Relaxed structures: Fm-3m LiCl(100) on Pca21 ZrO2(100)

2 cells of LiCl(100) on 1 of ZrO2(100), with [010] along [010]; the film is strained by +0.1% and −0.4% in the plane and +0.3% along its normal. The learned potential PET-MAD placed the film on the substrate, for up to three pairs of terminations. DFT then relaxed up to 6 Å on each side of the interface, with the rest of the substrate held and the rest of the film rigid, and the same atoms of each slab alone.

The interface (16 Cl, 16 Li, 28 O and 14 Zr atoms), relaxed in r2SCAN+rVV10:
74
Lattice="5.0641 0 0 0 5.0854 0 0 0 51.2" pbc="T T F"
O 0.026 3.837 6.826
O 2.509 1.144 7.009
Zr 1.216 2.555 7.776
Zr 3.831 5.036 7.932
O 2.74 3.485 8.631
O 0.097 1.267 8.887
O 0.111 3.8 9.425
O 2.765 0.863 9.754
Zr 3.851 2.543 10.373
Zr 1.19 5.065 10.66
O 2.205 3.311 11.256
O 4.886 1.264 11.674
O 4.88 3.803 11.996
O 2.175 0.709 12.467
Zr 1.179 2.551 13.003
Zr 3.885 0.008 13.327
O 2.889 3.252 13.863
O 0.195 1.272 14.391
O 0.195 3.814 14.575
O 2.889 0.709 15.102
Zr 3.885 2.551 15.639
Zr 1.179 0.008 15.963
O 2.175 3.252 16.499
O 4.869 1.272 17.026
O 4.869 3.814 17.211
O 2.175 0.709 17.738
Zr 1.179 2.551 18.274
Zr 3.885 0.008 18.599
O 2.889 3.252 19.135
O 0.185 1.261 19.613
O 0.173 3.811 19.929
O 2.861 0.764 20.35
Zr 3.866 2.525 20.941
Zr 1.203 0.011 21.23
O 2.267 3.385 21.833
O 4.976 1.291 22.181
O 4.944 3.841 22.717
O 2.349 0.925 22.966
Zr 1.237 2.504 23.626
Zr 3.846 0.016 23.895
O 2.575 3.646 24.579
O 0.03 1.315 24.738
Cl 2.608 1.121 26.523
Li 2.557 3.645 26.489
Cl 0.024 3.813 26.457
Li 0.091 1.261 26.601
Cl 0.062 1.203 29.08
Li 2.601 1.162 29.052
Cl 2.577 3.71 29.056
Li 0.044 3.756 29.052
Li 0.053 1.188 31.596
Cl 2.585 1.188 31.596
Cl 0.053 3.73 31.596
Li 2.585 3.73 31.596
Cl 0.053 1.188 34.145
Li 2.585 1.188 34.145
Li 0.053 3.73 34.145
Cl 2.585 3.73 34.145
Li 0.053 1.188 36.695
Cl 2.585 1.188 36.695
Cl 0.053 3.73 36.695
Li 2.585 3.73 36.695
Cl 0.053 1.188 39.244
Li 2.585 1.188 39.244
Li 0.053 3.73 39.244
Cl 2.585 3.73 39.244
Li 0.062 1.194 41.832
Cl 2.585 1.186 41.766
Cl 0.053 3.729 41.766
Li 2.594 3.736 41.832
Li 2.588 1.191 44.198
Li 0.056 3.734 44.198
Cl 0.056 1.187 44.374
Cl 2.588 3.73 44.374

The strained slab of Fm-3m LiCl(100) alone (16 Cl and 16 Li atoms), relaxed in r2SCAN+rVV10:
32
Lattice="5.0641 0 0 0 5.0854 0 0 0 32" pbc="T T F"
Cl 2.58 1.188 7.046
Cl 0.05 3.725 7.046
Li 0.052 1.188 7.233
Li 2.58 3.734 7.232
Li 2.579 1.188 9.575
Li 0.042 3.733 9.57
Cl 0.054 1.186 9.653
Cl 2.585 3.729 9.653
Li 0.053 1.188 12.176
Cl 2.585 1.188 12.176
Cl 0.053 3.73 12.176
Li 2.585 3.73 12.176
Cl 0.053 1.188 14.726
Li 2.585 1.188 14.726
Li 0.053 3.73 14.726
Cl 2.585 3.73 14.726
Li 0.053 1.188 17.275
Cl 2.585 1.188 17.275
Cl 0.053 3.73 17.275
Li 2.585 3.73 17.275
Cl 0.053 1.188 19.825
Li 2.585 1.188 19.825
Li 0.053 3.73 19.825
Cl 2.585 3.73 19.825
Cl 2.585 1.186 22.346
Cl 0.053 3.729 22.346
Li 0.062 1.194 22.412
Li 2.594 3.736 22.412
Li 2.588 1.191 24.778
Li 0.056 3.734 24.778
Cl 0.056 1.187 24.954
Cl 2.588 3.73 24.954
